Relaxed surfaces of CdGa2S4 (I-4)

Miller indices refer to the conventional cell with roughly a = 5.5 Å, c = 10.1 Å. A slab's termination, or an adsorbate's site, needn't be the most stable one. Unless it was free, the lattice is the bulk crystal's, which may come from another functional.

A (102) slab (6 Cd, 12 Ga and 24 S atoms), relaxed in r2SCAN+rVV10 with the first 14 atoms held:
42
Lattice="5.5044 0 0 0 14.9295 0 0 0 24.0056" pbc="T T F"
S 1.495 2.897 10.908
S 1.258 10.227 11.031
Ga 2.752 4.782 11.064
Ga 2.752 8.515 11.064
Cd 2.752 12.247 11.064
S 1.285 14.287 11.078
S 1.467 6.648 11.238
S 4.247 8.332 12.767
S 4.01 0.733 12.89
Cd 0 2.753 12.923
S 4.037 4.793 12.937
Ga 0 10.218 12.923
Ga 0 13.95 12.923
S 4.219 12.083 13.098
S 1.789 10.697 6.633
S 1.386 7.045 6.966
S 0.931 3.248 7.095
S 1.371 14.264 7.32
Ga 2.398 8.797 7.625
Ga 2.574 12.421 7.667
Cd 2.566 1.662 7.767
Cd 0.087 6.751 9.03
S 4.328 12.314 9.029
Ga 0.057 3.14 9.112
S 3.99 4.799 9.159
S 4 8.884 9.208
Ga 0.011 14.288 9.184
S 4.27 1.201 9.443
S 1.469 13.774 14.633
S 1.348 6.195 14.67
Ga 2.788 4.335 14.816
Cd 2.759 8.238 14.799
S 1.335 10.303 14.801
Ga 2.83 0.722 14.903
S 1.433 2.57 14.982
Ga 5.199 6.172 16.099
Ga 5.362 10.102 16.465
Cd 5.226 13.708 16.468
S 4.074 4.427 16.665
S 3.819 0.696 16.844
S 4.325 8.115 16.855
S 4.679 11.642 17.721

A (102) slab (9 Cd, 18 Ga and 36 S atoms), relaxed in r2SCAN+rVV10 with the first 21 atoms held:
63
Lattice="5.5044 0 0 0 14.9295 0 0 0 29.5827" pbc="T T F"
S 4.247 8.332 12.767
S 4.01 0.733 12.89
Cd 0 2.753 12.923
S 4.037 4.793 12.937
Ga 0 10.218 12.923
Ga 0 13.95 12.923
S 4.219 12.083 13.098
S 1.495 13.767 14.626
S 1.258 6.169 14.749
Ga 2.752 0.724 14.782
Ga 2.752 4.456 14.782
Cd 2.752 8.188 14.782
S 1.285 10.228 14.796
S 1.467 2.589 14.957
S 4.247 4.273 16.485
Ga 0 6.159 16.641
Ga 0 9.891 16.641
S 4.01 11.604 16.608
Cd 0 13.624 16.641
S 4.037 0.734 16.655
S 4.219 8.024 16.816
S 1.773 10.684 6.601
S 1.388 7.039 6.899
S 0.912 3.224 7.059
S 1.356 14.248 7.301
Ga 2.39 8.785 7.592
Ga 2.553 12.399 7.65
Cd 2.542 1.644 7.762
Cd 0.066 6.752 8.947
S 4.312 12.296 9.005
Ga 0.029 3.14 9.071
S 3.966 4.797 9.114
S 3.99 8.868 9.174
Ga 5.489 14.268 9.152
S 4.257 1.19 9.433
S 1.463 2.927 10.866
Ga 2.755 4.799 11.033
Ga 2.758 8.465 11.044
S 1.263 10.214 11.013
S 1.273 14.241 11.039
Cd 2.779 12.223 11.073
S 1.423 6.644 11.163
S 1.502 9.734 18.373
Ga 2.759 0.454 18.545
S 1.196 2.097 18.521
Cd 2.755 4.072 18.528
Ga 2.755 11.636 18.487
S 1.249 6.132 18.559
S 1.462 13.469 18.714
S 4.203 0.236 20.266
S 4.079 7.577 20.261
Ga 5.498 5.711 20.437
Cd 5.491 9.627 20.385
S 4.077 11.69 20.39
Ga 0.054 2.104 20.556
S 4.148 3.943 20.611
Ga 2.418 7.562 21.684
Ga 2.594 11.488 22.045
Cd 2.445 0.153 22.089
S 1.301 5.815 22.268
S 1.551 9.503 22.442
S 1.057 2.082 22.486
S 1.904 13.009 23.324
